Relaxed surfaces of MoCr2C (Cmcm)

Miller indices refer to the conventional cell with roughly a = 2.9 Å, b = 8.6 Å, c = 6.8 Å. A slab's termination, or an adsorbate's site, needn't be the most stable one. Unless it was free, the lattice is the bulk crystal's, which may come from another functional.

A (010) slab (4 C, 8 Cr and 4 Mo atoms), relaxed in r2SCAN:
16
Lattice="2.923 0 0 0 6.7083 0 0 0 22.8421" pbc="T T F"
C 0 5.031 7.663
Cr 1.461 3.746 8.008
Cr 1.461 6.316 8.008
Mo 0 1.677 8.841
Mo 0 5.031 9.827
Cr 1.461 0.395 10.548
Cr 1.461 2.959 10.548
C 0 1.677 11.27
C 1.461 5.031 11.572
Cr 0 3.749 12.295
Cr 0 6.313 12.295
Mo 1.461 1.677 13.015
Mo 1.461 5.031 14.001
Cr 0 0.392 14.834
Cr 0 2.962 14.834
C 1.461 1.677 15.179

A (010) slab with H added as an adsorbate (12 C, 24 Cr, 1 H and 12 Mo atoms), relaxed in r2SCAN with the first 24 atoms held:
49
Lattice="2.923 6.7083 0 -8.7689 0 0 0 0 22.8421" pbc="T T F"
C -5.846 5.031 6.413
C -2.923 5.031 6.413
C 0 5.031 6.413
Cr -4.384 3.746 6.758
Cr -1.461 3.746 6.758
Cr 1.461 3.746 6.758
Cr -4.384 6.316 6.758
Cr -1.461 6.316 6.758
Cr 1.461 6.316 6.758
Mo -5.846 1.677 7.591
Mo -2.923 1.677 7.591
Mo 0 1.677 7.591
Mo -5.846 5.031 8.577
Mo -2.923 5.031 8.577
Mo 0 5.031 8.577
Cr -7.307 0.395 9.298
Cr -4.384 0.395 9.298
Cr -1.461 0.395 9.298
Cr -7.307 2.959 9.298
Cr -4.384 2.959 9.298
Cr -1.461 2.959 9.298
C -5.846 1.677 10.02
C -2.923 1.677 10.02
C 0 1.677 10.02
C -4.386 5.021 10.328
C -1.461 5.022 10.323
C 1.463 5.021 10.328
Cr -2.923 3.741 11.044
Cr 0.002 3.744 11.044
Cr -5.846 6.317 11.039
Cr -2.926 6.31 11.037
Cr 0.003 6.313 11.037
Cr -5.845 3.743 11.056
Mo -7.307 1.665 11.762
Mo -4.385 1.666 11.763
Mo -1.46 1.665 11.763
Mo -1.461 5.09 12.745
Mo -4.377 5.093 12.772
Mo 1.454 5.093 12.771
Cr 0.001 0.433 13.634
Cr -5.846 0.461 13.605
Cr -2.921 0.454 13.608
Cr -5.846 3.022 13.568
Cr -2.924 3.015 13.553
Cr 0.002 3.008 13.552
C -7.311 1.734 13.927
C -4.383 1.741 13.932
C -1.457 1.735 13.928
H -5.847 5.291 14.091

A (010) slab with H added as an adsorbate (12 C, 24 Cr, 1 H and 12 Mo atoms), relaxed in r2SCAN with the first 24 atoms held:
49
Lattice="2.923 6.7083 0 -8.7689 0 0 0 0 22.8421" pbc="T T F"
C -5.846 5.031 6.413
C -2.923 5.031 6.413
C 0 5.031 6.413
Cr -4.384 3.746 6.758
Cr -1.461 3.746 6.758
Cr 1.461 3.746 6.758
Cr -4.384 6.316 6.758
Cr -1.461 6.316 6.758
Cr 1.461 6.316 6.758
Mo -5.846 1.677 7.591
Mo -2.923 1.677 7.591
Mo 0 1.677 7.591
Mo -5.846 5.031 8.577
Mo -2.923 5.031 8.577
Mo 0 5.031 8.577
Cr -7.307 0.395 9.298
Cr -4.384 0.395 9.298
Cr -1.461 0.395 9.298
Cr -7.307 2.959 9.298
Cr -4.384 2.959 9.298
Cr -1.461 2.959 9.298
C -5.846 1.677 10.02
C -2.923 1.677 10.02
C 0 1.677 10.02
C -4.387 5.046 10.323
C -1.457 5.047 10.322
C 1.46 5.055 10.327
Cr -5.852 3.747 11.045
Cr 0.005 3.747 11.045
Cr -2.922 3.751 11.036
Cr -5.841 6.317 11.062
Cr -2.922 6.315 11.061
Cr -0.007 6.32 11.065
Mo -7.307 1.691 11.758
Mo -4.386 1.704 11.764
Mo -1.462 1.704 11.765
Mo -4.382 4.89 12.751
Mo -1.464 4.892 12.752
Mo 1.46 4.928 12.753
Cr -5.834 0.257 13.513
Cr -2.927 0.295 13.527
Cr -0.01 0.272 13.512
Cr -2.924 2.856 13.63
Cr -5.876 2.821 13.685
Cr 0.031 2.824 13.684
C -7.305 1.49 13.921
C -4.394 1.557 13.92
C -1.456 1.562 13.92
H 1.458 3.885 14.314

A (010) slab with N added as an adsorbate (12 C, 24 Cr, 12 Mo and 1 N atoms), relaxed in r2SCAN with the first 24 atoms held:
49
Lattice="2.923 6.7083 0 -8.7689 0 0 0 0 22.8421" pbc="T T F"
C -5.846 5.031 6.413
C -2.923 5.031 6.413
C 0 5.031 6.413
Cr -4.384 3.746 6.758
Cr -1.461 3.746 6.758
Cr 1.461 3.746 6.758
Cr -4.384 6.316 6.758
Cr -1.461 6.316 6.758
Cr 1.461 6.316 6.758
Mo -5.846 1.677 7.591
Mo -2.923 1.677 7.591
Mo 0 1.677 7.591
Mo -5.846 5.031 8.577
Mo -2.923 5.031 8.577
Mo 0 5.031 8.577
Cr -7.307 0.395 9.298
Cr -4.384 0.395 9.298
Cr -1.461 0.395 9.298
Cr -7.307 2.959 9.298
Cr -4.384 2.959 9.298
Cr -1.461 2.959 9.298
C -5.846 1.677 10.02
C -2.923 1.677 10.02
C 0 1.677 10.02
C -4.382 5.027 10.341
C -1.462 5.031 10.325
C 1.459 5.035 10.341
Cr -2.917 3.74 11.023
Cr 0.004 3.741 11.026
Cr -2.927 6.321 11.025
Cr -0.007 6.322 11.022
Cr -5.854 3.737 11.06
Cr -5.838 6.326 11.061
Mo -7.307 1.677 11.773
Mo -4.388 1.693 11.774
Mo -1.458 1.661 11.774
Mo -1.462 5.032 12.741
Mo -4.363 5.019 12.814
Mo 1.44 5.044 12.814
Cr -5.83 0.402 13.551
Cr -2.953 0.401 13.559
Cr -2.894 2.955 13.559
Cr -0.016 2.955 13.551
Cr 0.002 0.361 13.685
Cr -5.848 2.996 13.683
C -7.308 1.678 13.922
C -4.394 1.705 13.936
C -1.453 1.651 13.936
N -5.846 5.034 14.104
